Relaxed structures from a DFT study of SiF4 adsorbed on Ge(100)-(2×1), with one H on each dimer atom

They can include metastable forms and reference structures, such as a clean host or a free molecule. Learned potentials proposed many of the starting structures, and made any amorphous part.

A slab (F4Ge56H24Si), relaxed in r2SCAN+rVV10 with the first 32 atoms held:
85
Lattice="11.3135 0 0 0 11.3135 0 0 0 28" pbc="T T F"
H 3.677 0.849 5.007
H 9.331 0.846 5
H 4.808 1.98 5.007
H 10.467 1.982 5
H 0.846 3.674 5
H 6.505 3.677 5.007
H 1.982 4.811 5
H 7.637 4.808 5.007
H 3.674 6.503 5
H 9.334 6.505 5.007
H 4.811 7.639 5
H 10.465 7.637 5.007
H 0.849 9.334 5.007
H 6.503 9.331 5
H 1.98 10.465 5.007
H 7.639 10.467 5
Ge 2.828 0 5.937
Ge 8.485 0 5.937
Ge 0 2.828 5.937
Ge 5.657 2.828 5.937
Ge 2.828 5.657 5.937
Ge 8.485 5.657 5.937
Ge 0 8.485 5.937
Ge 5.657 8.485 5.937
Ge 1.414 1.414 7.352
Ge 7.071 1.414 7.352
Ge 4.243 4.243 7.352
Ge 9.899 4.243 7.352
Ge 1.414 7.071 7.352
Ge 7.071 7.071 7.352
Ge 4.243 9.899 7.352
Ge 9.899 9.899 7.352
Ge 11.29 0.022 8.758
Ge 8.507 2.806 8.758
Ge 2.807 2.851 8.757
Ge 0.022 5.634 8.758
Ge 5.635 5.679 8.758
Ge 2.851 8.463 8.758
Ge 8.463 8.508 8.758
Ge 5.679 11.292 8.759
Ge 4.243 1.415 10.084
Ge 7.07 4.242 10.084
Ge 9.9 7.072 10.082
Ge 1.413 9.899 10.081
Ge 9.897 1.412 10.255
Ge 1.415 4.242 10.254
Ge 4.243 7.07 10.254
Ge 7.073 9.902 10.255
Ge 2.825 0.001 11.441
Ge 5.658 2.827 11.448
Ge 8.484 5.66 11.442
Ge 0 8.485 11.445
Ge 8.486 0 11.721
Ge 0 2.826 11.711
Ge 2.829 5.656 11.714
Ge 5.658 8.485 11.711
Ge 1.496 1.331 13.002
Ge 6.987 1.496 13.01
Ge 4.325 4.159 13.004
Ge 9.819 4.329 12.995
Ge 7.154 6.99 13.002
Ge 1.332 7.152 13
Ge 9.984 9.814 13.005
Ge 4.157 9.981 12.993
Ge 5.117 0.528 14.257
Ge 3.356 2.297 14.263
Ge 7.955 3.369 14.254
Ge 6.186 5.13 14.262
Ge 10.783 6.186 14.26
Ge 9.019 7.951 14.263
Ge 2.3 9.014 14.258
Ge 0.536 10.778 14.26
H 5.47 0.13 15.7
F 8.465 0.063 15.673
H 2.98 2.672 15.706
H 8.353 3.018 15.7
H 5.813 5.505 15.706
H 11.16 5.804 15.701
H 8.642 8.322 15.708
H 2.682 8.638 15.7
H 0.169 11.152 15.707
Si 8.389 0.316 17.215
F 7.196 1.265 17.543
F 9.72 0.968 17.699
F 8.177 10.267 17.942

A slab (F4Ge56H24Si), relaxed in r2SCAN+rVV10 with the first 32 atoms held:
85
Lattice="11.3135 0 0 0 11.3135 0 0 0 28" pbc="T T F"
H 3.677 0.849 5.007
H 9.331 0.846 5
H 4.808 1.98 5.007
H 10.467 1.982 5
H 0.846 3.674 5
H 6.505 3.677 5.007
H 1.982 4.811 5
H 7.637 4.808 5.007
H 3.674 6.503 5
H 9.334 6.505 5.007
H 4.811 7.639 5
H 10.465 7.637 5.007
H 0.849 9.334 5.007
H 6.503 9.331 5
H 1.98 10.465 5.007
H 7.639 10.467 5
Ge 2.828 0 5.937
Ge 8.485 0 5.937
Ge 0 2.828 5.937
Ge 5.657 2.828 5.937
Ge 2.828 5.657 5.937
Ge 8.485 5.657 5.937
Ge 0 8.485 5.937
Ge 5.657 8.485 5.937
Ge 1.414 1.414 7.352
Ge 7.071 1.414 7.352
Ge 4.243 4.243 7.352
Ge 9.899 4.243 7.352
Ge 1.414 7.071 7.352
Ge 7.071 7.071 7.352
Ge 4.243 9.899 7.352
Ge 9.899 9.899 7.352
Ge 11.291 0.023 8.758
Ge 8.507 2.808 8.758
Ge 2.805 2.851 8.757
Ge 0.02 5.635 8.758
Ge 5.636 5.679 8.759
Ge 2.852 8.463 8.757
Ge 8.463 8.506 8.759
Ge 5.679 11.289 8.757
Ge 4.242 1.411 10.079
Ge 7.073 4.245 10.086
Ge 9.897 7.069 10.086
Ge 1.416 9.9 10.08
Ge 9.899 1.417 10.254
Ge 1.411 4.242 10.253
Ge 4.245 7.071 10.254
Ge 7.071 9.897 10.254
Ge 2.828 0 11.444
Ge 5.657 2.823 11.438
Ge 0.004 8.484 11.439
Ge 8.483 5.659 11.457
Ge 8.485 0.001 11.709
Ge 11.311 2.831 11.718
Ge 2.826 5.657 11.708
Ge 5.657 8.485 11.719
Ge 1.497 1.331 13.002
Ge 6.987 1.495 12.999
Ge 4.319 4.153 12.987
Ge 9.816 4.327 13.014
Ge 7.152 6.993 13.02
Ge 1.332 7.154 13
Ge 9.987 9.819 12.99
Ge 4.159 9.983 13.003
Ge 6.178 5.111 14.249
Ge 5.126 0.531 14.261
Ge 3.361 2.296 14.259
Ge 7.95 3.353 14.265
Ge 10.788 6.192 14.267
Ge 9.029 7.964 14.26
Ge 2.297 9.015 14.261
Ge 0.531 10.78 14.258
H 5.505 0.155 15.704
H 2.986 2.682 15.7
H 8.313 2.968 15.709
H 5.752 5.461 15.687
H 11.176 5.824 15.708
H 8.675 8.384 15.697
H 2.674 8.637 15.703
H 0.148 11.156 15.7
F 8.37 5.768 16.858
F 6.559 7.521 17.329
Si 7.412 6.366 17.939
F 6.473 5.243 18.477
F 8.269 6.929 19.114
